Relaxed structures from a DFT study of these cases:
- the reaction N-H* + MoO2Cl2 → N-MoO2Cl* + HCl on AlN(0001), with NH2 on three in four of the top Al atoms and NH3 on the rest
- the reaction N-H* + MoO2Cl2 → N-MoOCl2(OH)* on AlN(0001), with NH2 on three in four of the top Al atoms and NH3 on the rest
- MoO2Cl2 adsorbed on AlN(0001), with NH2 on three in four of the top Al atoms and NH3 on the rest

They can include metastable forms and reference structures, such as a clean host or a free molecule. Learned potentials proposed many of the starting structures, and made any amorphous part.

A slab (Al48Cl2H36MoN60O2), relaxed in r2SCAN+rVV10 with the first 57 atoms held:
149
Lattice="10.7517 0 0 -5.3759 9.3113 0 0 0 30" pbc="T T F"
H 1.787 0.009 6
H -0.886 1.552 6
H 1.786 3.095 6
H 7.163 3.113 6
H 4.49 4.656 6
H 1.787 6.216 6
H 7.163 6.199 6
H -0.885 7.759 6
H 1.787 9.303 6
N 7.169 0.002 7.022
N 4.48 1.552 7.023
N 9.854 1.552 7.022
N 1.793 3.106 7.022
N 7.169 3.103 7.022
N -0.896 4.656 7.023
N 4.478 4.656 7.022
N -3.583 6.209 7.023
N 1.793 6.206 7.022
N -0.897 7.76 7.023
N 4.48 7.759 7.023
N -3.583 9.31 7.023
Al 3.621 0.063 7.587
Al 0.896 1.552 7.617
Al 6.199 1.552 7.587
Al 3.62 3.04 7.587
Al -1.755 3.167 7.587
Al 0.823 4.656 7.587
Al 6.272 4.656 7.617
Al -1.755 6.144 7.587
Al 3.62 6.271 7.587
Al 0.896 7.76 7.617
Al 6.199 7.759 7.587
Al 3.621 9.248 7.587
N 3.584 0 9.482
N 8.96 0 9.482
N 0.896 1.552 9.482
N 6.272 1.552 9.482
N -1.792 3.104 9.482
N 3.584 3.104 9.482
N 0.896 4.656 9.482
N 6.272 4.656 9.482
N -1.792 6.208 9.482
N 3.584 6.208 9.482
N -4.48 7.759 9.482
N 0.896 7.759 9.482
Al 1.792 0 10.07
Al 7.168 0 10.07
Al -0.896 1.552 10.07
Al 4.48 1.552 10.07
Al 1.792 3.104 10.07
Al 7.168 3.104 10.07
Al -0.896 4.656 10.07
Al 4.48 4.656 10.07
Al -3.584 6.208 10.07
Al 1.792 6.208 10.07
Al -0.896 7.759 10.07
Al 4.48 7.759 10.07
N 1.792 0.007 11.944
N 1.789 3.1 11.949
N -0.896 4.654 11.95
N 4.481 4.656 11.948
N 7.165 6.204 11.944
N -0.887 7.759 11.947
N -0.893 1.546 11.953
N 4.484 1.554 11.961
N 7.162 3.104 11.953
N 1.79 6.214 11.955
N 4.478 7.763 11.961
N 1.792 9.307 11.952
Al 8.952 0.003 12.58
Al 6.282 1.544 12.572
Al 0.896 1.552 12.583
Al 3.58 3.11 12.566
Al 8.957 3.098 12.555
Al 0.898 4.654 12.559
Al 6.268 4.658 12.578
Al -1.794 6.211 12.55
Al 3.585 6.204 12.566
Al -4.472 7.764 12.554
Al 0.899 7.765 12.587
Al -1.793 9.306 12.553
N 3.577 3.107 14.449
N 8.958 3.098 14.427
N 0.891 4.658 14.439
N -1.791 6.213 14.423
N 3.59 6.204 14.45
N -4.464 7.769 14.426
N -1.79 9.304 14.427
N 8.943 -0.001 14.478
N 6.285 1.534 14.467
N 0.895 1.553 14.461
N 6.264 4.661 14.453
N 0.903 7.771 14.474
Al 4.48 1.547 14.968
Al -0.906 4.655 14.974
Al 4.497 7.755 14.983
Al 1.802 0.009 15.067
Al -0.897 1.56 15.081
Al 1.78 3.108 15.086
Al 7.173 3.112 15.065
Al 4.482 4.65 15.092
Al -3.58 6.21 15.055
Al 1.794 6.203 15.055
Al -0.896 7.757 15.061
Al 1.784 9.309 15.137
N 1.914 0.128 16.919
N -0.836 1.497 16.933
N 4.44 1.546 16.886
N 1.646 3.185 16.925
N 7.206 3.24 16.89
N 4.511 4.549 16.938
N -0.999 4.676 16.907
N 1.879 6.284 16.882
N 7.105 6.264 16.911
N -0.838 7.678 16.906
N 4.719 7.778 16.899
H 5.61 7.253 17.109
H 2.071 8.127 17.123
N 1.995 9.169 17.123
H 8.341 0.18 17.194
H 3.541 1.098 17.169
H -0.032 2.058 17.222
H 4.496 2.512 17.226
H 6.306 3.569 17.235
H -1.902 4.228 17.169
H -0.978 5.658 17.225
H 4.822 8.758 17.202
H 1.118 0.598 17.334
H 5.187 1.021 17.332
H -0.224 4.144 17.306
H 1.769 4.098 17.341
H 7.099 5.328 17.307
H -2.843 6.707 17.341
H 0.05 7.933 17.312
H 3.676 4.279 17.437
H 2.672 5.876 17.353
H -1.503 8.223 17.44
H -3.403 8.567 17.431
H 9.16 1.866 17.495
H 2.025 2.484 17.547
H 7.435 2.462 17.49
H 5.045 5.182 17.516
H 1.093 6.275 17.515
H 3.974 7.372 17.455
O 5.343 0.121 19.15
O 7.646 1.695 19.253
Mo 7.004 0.146 19.471
Cl 2.972 7.536 19.611
Cl 6.916 0.102 21.76

A slab (Al48Cl2H36MoN60O2), relaxed in r2SCAN+rVV10 with the first 57 atoms held:
149
Lattice="10.7517 0 0 -5.3759 9.3113 0 0 0 30" pbc="T T F"
H 1.787 0.009 6
H -0.886 1.552 6
H 1.786 3.095 6
H 7.163 3.113 6
H 4.49 4.656 6
H 1.787 6.216 6
H 7.163 6.199 6
H -0.885 7.759 6
H 1.787 9.303 6
N 7.169 0.002 7.022
N 4.48 1.552 7.023
N 9.854 1.552 7.022
N 1.793 3.106 7.022
N 7.169 3.103 7.022
N -0.896 4.656 7.023
N 4.478 4.656 7.022
N -3.583 6.209 7.023
N 1.793 6.206 7.022
N -0.897 7.76 7.023
N 4.48 7.759 7.023
N -3.583 9.31 7.023
Al 3.621 0.063 7.587
Al 0.896 1.552 7.617
Al 6.199 1.552 7.587
Al 3.62 3.04 7.587
Al -1.755 3.167 7.587
Al 0.823 4.656 7.587
Al 6.272 4.656 7.617
Al -1.755 6.144 7.587
Al 3.62 6.271 7.587
Al 0.896 7.76 7.617
Al 6.199 7.759 7.587
Al 3.621 9.248 7.587
N 3.584 0 9.482
N 8.96 0 9.482
N 0.896 1.552 9.482
N 6.272 1.552 9.482
N -1.792 3.104 9.482
N 3.584 3.104 9.482
N 0.896 4.656 9.482
N 6.272 4.656 9.482
N -1.792 6.208 9.482
N 3.584 6.208 9.482
N -4.48 7.759 9.482
N 0.896 7.759 9.482
Al 1.792 0 10.07
Al 7.168 0 10.07
Al -0.896 1.552 10.07
Al 4.48 1.552 10.07
Al 1.792 3.104 10.07
Al 7.168 3.104 10.07
Al -0.896 4.656 10.07
Al 4.48 4.656 10.07
Al -3.584 6.208 10.07
Al 1.792 6.208 10.07
Al -0.896 7.759 10.07
Al 4.48 7.759 10.07
N 1.792 0.007 11.946
N 7.163 6.204 11.944
N -0.888 7.757 11.946
N -0.892 1.547 11.951
N 4.481 1.553 11.959
N 1.787 3.102 11.951
N 7.168 3.108 11.952
N -0.894 4.654 11.957
N 4.482 4.652 11.95
N 1.793 6.214 11.952
N 4.478 7.759 11.958
N 1.787 9.31 11.953
Al 8.953 0.003 12.569
Al 0.896 1.553 12.583
Al 6.277 1.555 12.569
Al 3.576 3.106 12.567
Al 8.961 3.096 12.562
Al 0.904 4.661 12.564
Al 6.27 4.656 12.577
Al -1.797 6.212 12.551
Al 3.585 6.2 12.567
Al -4.474 7.763 12.552
Al 0.898 7.76 12.586
Al -1.792 9.304 12.556
N -1.782 3.094 14.444
N 0.903 4.673 14.448
N -1.804 6.21 14.425
N -4.471 7.768 14.427
N -1.788 9.297 14.433
N 0.896 1.553 14.462
N 6.275 1.566 14.457
N 3.565 3.098 14.452
N 6.269 4.658 14.453
N 3.597 6.193 14.451
N 0.898 7.76 14.467
N 3.571 9.308 14.454
Al 4.473 1.545 14.977
Al -0.898 4.662 14.961
Al 4.488 7.757 14.972
Al 1.8 0.003 15.064
Al 7.155 0.009 15.099
Al 9.858 1.536 15.091
Al 1.769 3.11 15.085
Al 7.18 3.122 15.071
Al 4.485 4.631 15.083
Al 1.809 6.222 15.084
Al 7.159 6.213 15.056
Al -0.897 7.745 15.07
N 7.007 0.011 16.945
N 1.874 0.087 16.926
N 4.425 1.441 16.909
N 9.89 1.385 16.932
N 1.585 3.153 16.928
N 7.305 3.213 16.93
N 4.537 4.44 16.918
N -0.936 4.718 16.889
N 7.037 6.212 16.916
N 1.956 6.335 16.927
N -0.862 7.61 16.932
N 4.585 7.738 16.904
H 1.022 0.551 17.241
H 5.216 0.853 17.208
H 3.523 0.99 17.178
H -0.149 4.167 17.246
H -1.825 4.307 17.202
H 7.062 5.241 17.225
H -0.881 5.718 17.176
H 5.417 7.17 17.172
H 4.702 8.707 17.222
H 4.512 2.376 17.31
H 7.91 2.503 17.318
H 3.717 7.347 17.279
H -0.035 8.104 17.263
H 6.401 3.19 17.389
H 1.819 4.007 17.413
H 3.714 4.137 17.417
H 2.63 5.722 17.365
H -2.93 6.638 17.393
H -1.626 8.077 17.407
H -3.526 8.502 17.397
H 1.933 8.469 17.404
H 7.224 0.798 17.536
H 9.09 1.067 17.457
H -0.351 2.072 17.471
H 1.874 2.364 17.491
H 5.08 5.048 17.516
H 1.138 6.404 17.517
O 8.156 1.978 19.645
O 5.783 3.307 19.681
Cl -2.327 5.238 19.988
Mo 7.341 3.291 20.309
Cl 7.186 2.963 22.528

A slab (Al48Cl2H36MoN60O2), relaxed in r2SCAN+rVV10 with the first 57 atoms held:
149
Lattice="10.7517 0 0 -5.3759 9.3113 0 0 0 30" pbc="T T F"
H 1.787 0.009 6
H -0.886 1.552 6
H 1.786 3.095 6
H 7.163 3.113 6
H 4.49 4.656 6
H 1.787 6.216 6
H 7.163 6.199 6
H -0.885 7.759 6
H 1.787 9.303 6
N 7.169 0.002 7.022
N 4.48 1.552 7.023
N 9.854 1.552 7.022
N 1.793 3.106 7.022
N 7.169 3.103 7.022
N -0.896 4.656 7.023
N 4.478 4.656 7.022
N -3.583 6.209 7.023
N 1.793 6.206 7.022
N -0.897 7.76 7.023
N 4.48 7.759 7.023
N -3.583 9.31 7.023
Al 3.621 0.063 7.587
Al 0.896 1.552 7.617
Al 6.199 1.552 7.587
Al 3.62 3.04 7.587
Al -1.755 3.167 7.587
Al 0.823 4.656 7.587
Al 6.272 4.656 7.617
Al -1.755 6.144 7.587
Al 3.62 6.271 7.587
Al 0.896 7.76 7.617
Al 6.199 7.759 7.587
Al 3.621 9.248 7.587
N 3.584 0 9.482
N 8.96 0 9.482
N 0.896 1.552 9.482
N 6.272 1.552 9.482
N -1.792 3.104 9.482
N 3.584 3.104 9.482
N 0.896 4.656 9.482
N 6.272 4.656 9.482
N -1.792 6.208 9.482
N 3.584 6.208 9.482
N -4.48 7.759 9.482
N 0.896 7.759 9.482
Al 1.792 0 10.07
Al 7.168 0 10.07
Al -0.896 1.552 10.07
Al 4.48 1.552 10.07
Al 1.792 3.104 10.07
Al 7.168 3.104 10.07
Al -0.896 4.656 10.07
Al 4.48 4.656 10.07
Al -3.584 6.208 10.07
Al 1.792 6.208 10.07
Al -0.896 7.759 10.07
Al 4.48 7.759 10.07
N 1.792 0.007 11.947
N 7.163 6.203 11.946
N -0.89 7.757 11.946
N -0.892 1.549 11.951
N 4.48 1.553 11.959
N 1.787 3.103 11.95
N 7.168 3.108 11.951
N -0.895 4.655 11.958
N 4.483 4.651 11.95
N 1.794 6.213 11.951
N 4.478 7.759 11.956
N 1.787 9.31 11.952
Al 8.954 0.003 12.566
Al 0.895 1.554 12.582
Al 6.277 1.556 12.568
Al 3.575 3.107 12.568
Al 8.96 3.096 12.566
Al 0.903 4.661 12.565
Al 6.271 4.653 12.582
Al -1.797 6.212 12.554
Al 3.587 6.199 12.564
Al -4.474 7.763 12.552
Al 0.896 7.76 12.582
Al -1.791 9.304 12.557
N 0.902 4.675 14.449
N -1.803 6.213 14.431
N 3.599 6.194 14.447
N -4.471 7.768 14.426
N -1.787 9.297 14.436
N 3.573 9.308 14.45
N 0.896 1.555 14.46
N 6.274 1.564 14.452
N -1.784 3.096 14.45
N 3.564 3.099 14.453
N 6.27 4.653 14.46
N 0.895 7.759 14.462
Al 4.475 1.546 14.976
Al -0.899 4.664 14.967
Al 4.489 7.759 14.971
Al 1.799 0.005 15.061
Al 7.156 0.006 15.089
Al 9.858 1.539 15.089
Al 1.767 3.111 15.086
Al 7.178 3.113 15.09
Al 4.485 4.633 15.085
Al 1.812 6.224 15.076
Al 7.157 6.213 15.06
Al -0.896 7.745 15.071
N 1.867 0.105 16.92
N 7.011 0.051 16.926
N 9.874 1.38 16.931
N 4.411 1.499 16.909
N 1.569 3.173 16.927
N 7.294 3.221 16.934
N 4.53 4.454 16.928
N -0.955 4.74 16.897
N 7.038 6.234 16.917
N 1.937 6.376 16.913
N 4.579 7.751 16.902
N -0.873 7.675 16.957
H 1.022 0.582 17.233
H 3.505 1.067 17.186
H -1.854 4.335 17.196
H -0.898 5.73 17.196
H 5.413 7.189 17.176
H -0.044 8.214 17.218
H 4.688 8.725 17.215
H 5.185 0.926 17.259
H 4.501 2.46 17.258
H -0.178 4.187 17.268
H 7.075 5.272 17.25
H 3.708 7.358 17.268
H -1.642 8.226 17.328
H 9.031 1.082 17.399
H 7.931 2.613 17.426
H 1.773 4.043 17.397
H 3.668 4.228 17.404
H 2.555 5.761 17.422
H -2.94 6.687 17.39
H -3.547 8.527 17.403
H 7.118 0.905 17.451
H -0.392 2.075 17.483
H 1.867 2.406 17.514
H 6.436 3.327 17.461
H 5.056 5.105 17.496
H 1.106 6.523 17.469
H 1.954 8.573 17.473
O 0.035 9.051 19.625
Cl 0.415 5.803 19.974
Cl -2.904 7.661 20.002
Mo -0.685 7.736 20.382
O -0.51 8.008 22.024

A slab (Al48Cl2H36MoN60O2), relaxed in r2SCAN+rVV10 with the first 57 atoms held:
149
Lattice="10.7517 0 0 -5.3759 9.3113 0 0 0 30" pbc="T T F"
H 1.787 0.009 6
H -0.886 1.552 6
H 1.786 3.095 6
H 7.163 3.113 6
H 4.49 4.656 6
H 1.787 6.216 6
H 7.163 6.199 6
H -0.885 7.759 6
H 1.787 9.303 6
N 7.169 0.002 7.022
N 4.48 1.552 7.023
N 9.854 1.552 7.022
N 1.793 3.106 7.022
N 7.169 3.103 7.022
N -0.896 4.656 7.023
N 4.478 4.656 7.022
N -3.583 6.209 7.023
N 1.793 6.206 7.022
N -0.897 7.76 7.023
N 4.48 7.759 7.023
N -3.583 9.31 7.023
Al 3.621 0.063 7.587
Al 0.896 1.552 7.617
Al 6.199 1.552 7.587
Al 3.62 3.04 7.587
Al -1.755 3.167 7.587
Al 0.823 4.656 7.587
Al 6.272 4.656 7.617
Al -1.755 6.144 7.587
Al 3.62 6.271 7.587
Al 0.896 7.76 7.617
Al 6.199 7.759 7.587
Al 3.621 9.248 7.587
N 3.584 0 9.482
N 8.96 0 9.482
N 0.896 1.552 9.482
N 6.272 1.552 9.482
N -1.792 3.104 9.482
N 3.584 3.104 9.482
N 0.896 4.656 9.482
N 6.272 4.656 9.482
N -1.792 6.208 9.482
N 3.584 6.208 9.482
N -4.48 7.759 9.482
N 0.896 7.759 9.482
Al 1.792 0 10.07
Al 7.168 0 10.07
Al -0.896 1.552 10.07
Al 4.48 1.552 10.07
Al 1.792 3.104 10.07
Al 7.168 3.104 10.07
Al -0.896 4.656 10.07
Al 4.48 4.656 10.07
Al -3.584 6.208 10.07
Al 1.792 6.208 10.07
Al -0.896 7.759 10.07
Al 4.48 7.759 10.07
N -0.89 1.549 11.948
N 1.784 3.104 11.947
N 7.168 3.107 11.946
N 4.483 4.653 11.946
N -0.891 7.758 11.949
N 1.797 0.007 11.95
N 4.476 1.55 11.962
N -0.898 4.659 11.961
N 1.792 6.215 11.952
N 7.167 6.203 11.952
N 4.481 7.759 11.952
N 1.787 9.305 11.952
Al 8.957 0.003 12.56
Al 0.897 1.553 12.584
Al 6.278 1.555 12.559
Al 3.573 3.11 12.561
Al 8.959 3.095 12.561
Al 0.902 4.661 12.563
Al 6.27 4.651 12.577
Al -1.794 6.218 12.567
Al 3.587 6.202 12.56
Al -4.473 7.765 12.553
Al 0.89 7.758 12.588
Al -1.79 9.299 12.572
N 6.276 1.562 14.437
N -1.786 3.093 14.441
N 3.56 3.107 14.439
N 0.899 4.675 14.444
N 3.597 6.2 14.439
N -4.471 7.772 14.425
N 3.577 9.308 14.437
N 0.9 1.552 14.462
N 6.268 4.647 14.45
N -1.794 6.224 14.459
N 0.881 7.757 14.475
N -1.779 9.287 14.466
Al 4.479 1.559 14.956
Al -0.899 4.656 14.961
Al 4.487 7.761 14.974
Al 1.795 0.002 15.077
Al 7.163 0.009 15.066
Al 9.86 1.538 15.086
Al 1.767 3.114 15.087
Al 7.175 3.107 15.083
Al 4.481 4.642 15.077
Al 1.812 6.222 15.074
Al 7.147 6.21 15.054
Al -0.892 7.742 15.122
N 7.023 0.029 16.893
N 1.876 0.119 16.934
N 9.867 1.377 16.922
N 4.41 1.64 16.871
N 1.562 3.191 16.92
N 7.277 3.194 16.926
N 4.503 4.478 16.92
N -0.999 4.667 16.879
N 6.973 6.199 16.877
N 1.946 6.373 16.899
N 4.573 7.754 16.9
H 4.498 2.638 17.136
H -1.912 4.248 17.138
N -0.863 7.902 17.122
H 0.008 8.477 17.136
H 1.044 0.621 17.24
H 3.509 1.248 17.193
H 7.075 5.259 17.249
H 5.388 7.157 17.16
H -1.617 8.59 17.213
H 4.714 8.718 17.224
H 5.16 1.123 17.321
H -0.235 4.097 17.258
H -0.946 5.593 17.294
H 3.697 7.382 17.275
H 7.086 0.866 17.449
H 9.033 1.051 17.388
H 7.892 2.572 17.428
H 1.707 4.074 17.39
H 3.643 4.278 17.41
H 2.612 5.773 17.366
H 1.97 8.542 17.424
H -0.4 2.052 17.497
H 1.849 2.443 17.536
H 6.436 3.352 17.465
H 5.065 5.109 17.476
H 1.148 6.452 17.513
H -3.188 6.763 17.47
H -3.519 8.587 17.494
O 0.035 6.067 19.148
O -2.552 7.111 19.266
Mo -0.908 7.434 19.487
Cl 5.295 0.302 19.633
Cl -0.821 7.348 21.775

A slab (Al48Cl2H36MoN60O2), relaxed in r2SCAN+rVV10 with the first 57 atoms held:
149
Lattice="10.7517 0 0 -5.3759 9.3113 0 0 0 30" pbc="T T F"
H 1.787 0.009 6
H -0.886 1.552 6
H 1.786 3.095 6
H 7.163 3.113 6
H 4.49 4.656 6
H 1.787 6.216 6
H 7.163 6.199 6
H -0.885 7.759 6
H 1.787 9.303 6
N 7.169 0.002 7.022
N 4.48 1.552 7.023
N 9.854 1.552 7.022
N 1.793 3.106 7.022
N 7.169 3.103 7.022
N -0.896 4.656 7.023
N 4.478 4.656 7.022
N -3.583 6.209 7.023
N 1.793 6.206 7.022
N -0.897 7.76 7.023
N 4.48 7.759 7.023
N -3.583 9.31 7.023
Al 3.621 0.063 7.587
Al 0.896 1.552 7.617
Al 6.199 1.552 7.587
Al 3.62 3.04 7.587
Al -1.755 3.167 7.587
Al 0.823 4.656 7.587
Al 6.272 4.656 7.617
Al -1.755 6.144 7.587
Al 3.62 6.271 7.587
Al 0.896 7.76 7.617
Al 6.199 7.759 7.587
Al 3.621 9.248 7.587
N 3.584 0 9.482
N 8.96 0 9.482
N 0.896 1.552 9.482
N 6.272 1.552 9.482
N -1.792 3.104 9.482
N 3.584 3.104 9.482
N 0.896 4.656 9.482
N 6.272 4.656 9.482
N -1.792 6.208 9.482
N 3.584 6.208 9.482
N -4.48 7.759 9.482
N 0.896 7.759 9.482
Al 1.792 0 10.07
Al 7.168 0 10.07
Al -0.896 1.552 10.07
Al 4.48 1.552 10.07
Al 1.792 3.104 10.07
Al 7.168 3.104 10.07
Al -0.896 4.656 10.07
Al 4.48 4.656 10.07
Al -3.584 6.208 10.07
Al 1.792 6.208 10.07
Al -0.896 7.759 10.07
Al 4.48 7.759 10.07
N -0.892 1.548 11.949
N 1.786 3.103 11.947
N 7.167 3.107 11.949
N 4.484 4.65 11.948
N 1.794 6.215 11.95
N 7.164 6.203 11.948
N -0.891 7.758 11.948
N 1.796 0.007 11.951
N 4.478 1.55 11.962
N -0.897 4.657 11.959
N 4.481 7.761 11.954
N 1.787 9.308 11.953
Al 8.955 0.003 12.565
Al 0.895 1.554 12.582
Al 6.277 1.555 12.566
Al 3.575 3.107 12.566
Al 8.958 3.094 12.561
Al 0.903 4.661 12.559
Al 6.27 4.653 12.582
Al -1.798 6.215 12.558
Al 3.589 6.201 12.558
Al -4.473 7.764 12.555
Al 0.893 7.76 12.582
Al -1.789 9.301 12.571
N 6.274 1.562 14.449
N 3.561 3.101 14.448
N 8.964 3.094 14.44
N 0.901 4.677 14.438
N -1.801 6.217 14.443
N 3.603 6.198 14.436
N -4.47 7.771 14.427
N 3.572 9.308 14.448
N 0.895 1.556 14.457
N 6.27 4.652 14.459
N 0.886 7.758 14.465
N -1.777 9.286 14.463
Al -0.899 4.658 14.95
Al 4.479 1.553 14.98
Al 4.489 7.761 14.976
Al 1.795 0.006 15.069
Al 7.157 0.006 15.082
Al 9.856 1.542 15.088
Al 1.764 3.115 15.085
Al 7.176 3.111 15.087
Al 4.482 4.64 15.081
Al 1.818 6.224 15.058
Al 7.15 6.214 15.068
Al -0.891 7.729 15.091
N 6.99 0.044 16.916
N 1.855 0.175 16.91
N 9.85 1.396 16.928
N 4.385 1.609 16.904
N 1.543 3.218 16.915
N 7.277 3.217 16.931
N 4.507 4.481 16.924
N -0.998 4.707 16.867
N 6.995 6.222 16.904
N 1.945 6.405 16.881
N 4.58 7.761 16.902
H -1.904 4.284 17.138
N -0.867 7.804 17.065
H -0.014 8.393 17.129
H 1.006 0.662 17.198
H 3.459 1.225 17.181
H 4.477 2.599 17.184
H -0.224 4.153 17.25
H -0.958 5.659 17.232
H 5.398 7.172 17.168
H -1.628 8.477 17.176
H 4.715 8.726 17.227
H 7.107 5.286 17.282
H 3.703 7.384 17.27
H 7.042 0.906 17.436
H 5.108 1.069 17.373
H 9.013 1.062 17.383
H 7.887 2.596 17.441
H 1.706 4.108 17.367
H 3.644 4.294 17.414
H 2.553 5.796 17.407
H 1.126 6.567 17.447
H -0.441 2.087 17.503
H 1.822 2.476 17.541
H 6.424 3.37 17.454
H 5.068 5.121 17.472
H -3.18 6.817 17.48
H 1.976 8.591 17.47
H -3.479 8.697 17.542
O -2.675 7.811 19.278
O 5.037 0.017 19.358
Cl 0.242 5.854 19.581
Mo -1.019 7.804 19.615
Cl -1.055 7.749 21.889

A slab (Al48Cl2H36MoN60O2), relaxed in r2SCAN+rVV10 with the first 57 atoms held:
149
Lattice="10.7517 0 0 -5.3759 9.3113 0 0 0 30" pbc="T T F"
H 1.787 0.009 6
H -0.886 1.552 6
H 1.786 3.095 6
H 7.163 3.113 6
H 4.49 4.656 6
H 1.787 6.216 6
H 7.163 6.199 6
H -0.885 7.759 6
H 1.787 9.303 6
N 7.169 0.002 7.022
N 4.48 1.552 7.023
N 9.854 1.552 7.022
N 1.793 3.106 7.022
N 7.169 3.103 7.022
N -0.896 4.656 7.023
N 4.478 4.656 7.022
N -3.583 6.209 7.023
N 1.793 6.206 7.022
N -0.897 7.76 7.023
N 4.48 7.759 7.023
N -3.583 9.31 7.023
Al 3.621 0.063 7.587
Al 0.896 1.552 7.617
Al 6.199 1.552 7.587
Al 3.62 3.04 7.587
Al -1.755 3.167 7.587
Al 0.823 4.656 7.587
Al 6.272 4.656 7.617
Al -1.755 6.144 7.587
Al 3.62 6.271 7.587
Al 0.896 7.76 7.617
Al 6.199 7.759 7.587
Al 3.621 9.248 7.587
N 3.584 0 9.482
N 8.96 0 9.482
N 0.896 1.552 9.482
N 6.272 1.552 9.482
N -1.792 3.104 9.482
N 3.584 3.104 9.482
N 0.896 4.656 9.482
N 6.272 4.656 9.482
N -1.792 6.208 9.482
N 3.584 6.208 9.482
N -4.48 7.759 9.482
N 0.896 7.759 9.482
Al 1.792 0 10.07
Al 7.168 0 10.07
Al -0.896 1.552 10.07
Al 4.48 1.552 10.07
Al 1.792 3.104 10.07
Al 7.168 3.104 10.07
Al -0.896 4.656 10.07
Al 4.48 4.656 10.07
Al -3.584 6.208 10.07
Al 1.792 6.208 10.07
Al -0.896 7.759 10.07
Al 4.48 7.759 10.07
N 1.791 0.007 11.946
N 1.794 6.213 11.949
N 7.161 6.204 11.946
N -0.89 7.758 11.946
N 7.164 0 11.951
N -0.892 1.549 11.952
N 4.481 1.554 11.957
N 1.786 3.102 11.951
N 7.169 3.109 11.952
N -0.895 4.654 11.956
N 4.484 4.652 11.95
N 4.479 7.759 11.959
Al 8.953 0.004 12.567
Al 0.896 1.552 12.583
Al 6.278 1.556 12.567
Al 3.577 3.107 12.565
Al 8.96 3.097 12.568
Al 0.902 4.662 12.564
Al 6.271 4.655 12.584
Al -1.799 6.21 12.551
Al 3.585 6.198 12.565
Al -4.473 7.763 12.556
Al 0.899 7.76 12.58
Al -1.793 9.305 12.553
N 3.565 3.1 14.448
N 0.9 4.677 14.446
N -1.806 6.21 14.424
N 3.597 6.192 14.449
N -4.468 7.771 14.434
N -1.791 9.3 14.43
N 0.898 1.55 14.463
N 6.274 1.564 14.452
N -1.783 3.094 14.453
N 6.27 4.655 14.463
N 0.9 7.76 14.457
N 3.572 9.309 14.452
Al 4.474 1.547 14.97
Al -0.899 4.664 14.97
Al 4.487 7.757 14.965
Al 1.805 0.007 15.073
Al 7.154 0.005 15.09
Al 9.859 1.538 15.092
Al 1.768 3.113 15.076
Al 7.178 3.113 15.091
Al 4.484 4.632 15.087
Al 1.809 6.224 15.082
Al 7.161 6.212 15.066
Al -0.894 7.747 15.052
N 7 0.057 16.934
N 9.896 1.379 16.936
N 4.42 1.47 16.902
N 1.574 3.165 16.907
N 7.295 3.213 16.934
N 4.525 4.44 16.928
N -0.944 4.747 16.901
N 7.043 6.232 16.929
N 1.942 6.364 16.925
N -0.858 7.631 16.907
N 4.556 7.737 16.893
N 1.864 0.061 16.958
H 0.999 0.53 17.235
H 5.214 0.893 17.212
H 3.53 1.023 17.191
H -1.844 4.36 17.212
H 7.043 5.263 17.244
H -0.872 5.751 17.173
H 5.383 7.176 17.181
H 3.677 7.341 17.244
H -0.044 8.148 17.237
H 4.661 8.705 17.218
H 4.507 2.421 17.273
H -0.17 4.188 17.27
H -3.617 8.437 17.34
H 7.179 0.921 17.424
H 9.068 1.094 17.436
H 7.962 2.638 17.426
H 1.766 4.029 17.393
H 3.67 4.177 17.398
H 2.567 5.734 17.407
H -2.911 6.637 17.406
H -1.636 8.088 17.366
H -0.344 2.073 17.467
H 1.858 2.403 17.507
H 6.442 3.305 17.47
H 5.036 5.085 17.516
H 1.113 6.497 17.49
H 1.963 8.581 17.472
O 2.155 2.085 19.685
Cl 5.716 8.683 19.987
Cl -1.229 8.842 19.989
Mo 2.2 0.574 20.419
O 2.181 0.869 22.067
